Relaxed crystal structures

ZnMnO2 (R-3m), relaxed in r2SCAN+U:
{"group": "R-3m", "cell": {"a": 3.079, "c": 15.111}, "sites": [["Mn", "3a", 0, 0, 0], ["Zn", "3b", 0, 0, 0.5], ["O", "6c", 0, 0, 0.2468]]}

MgMnO2 (I41/amd), relaxed in r2SCAN+U:
{"group": "I4_1/amd", "origin": 1, "cell": {"a": 4.326, "c": 8.704}, "sites": [["Mn", "4a", 0, 0, 0], ["Mg", "4b", 0, 0, 0.5], ["O", "8e", 0, 0, 0.26]]}

MgMn2O3 (P-3m1), relaxed in r2SCAN+U:
{"group": "P-3m1", "cell": {"a": 3.076, "c": 7.63}, "sites": [["Mg", "1a", 0, 0, 0], ["Mn", "2d", "1/3", "2/3", 0.6715], ["O", "2d", "1/3", "2/3", 0.1542], ["O", "1b", 0, 0, 0.5]]}

SrMnO3 (R-3m), relaxed in r2SCAN+U:
{"group": "R-3m", "cell": {"a": 5.455, "c": 20.717}, "sites": [["Sr", "3a", 0, 0, 0], ["Sr", "6c", 0, 0, 0.2205], ["Mn", "3b", 0, 0, 0.5], ["Mn", "6c", 0, 0, 0.382], ["O", "9e", 0.5, 0, 0], ["O", "18h", 0.1538, 0.8462, 0.5581]]}
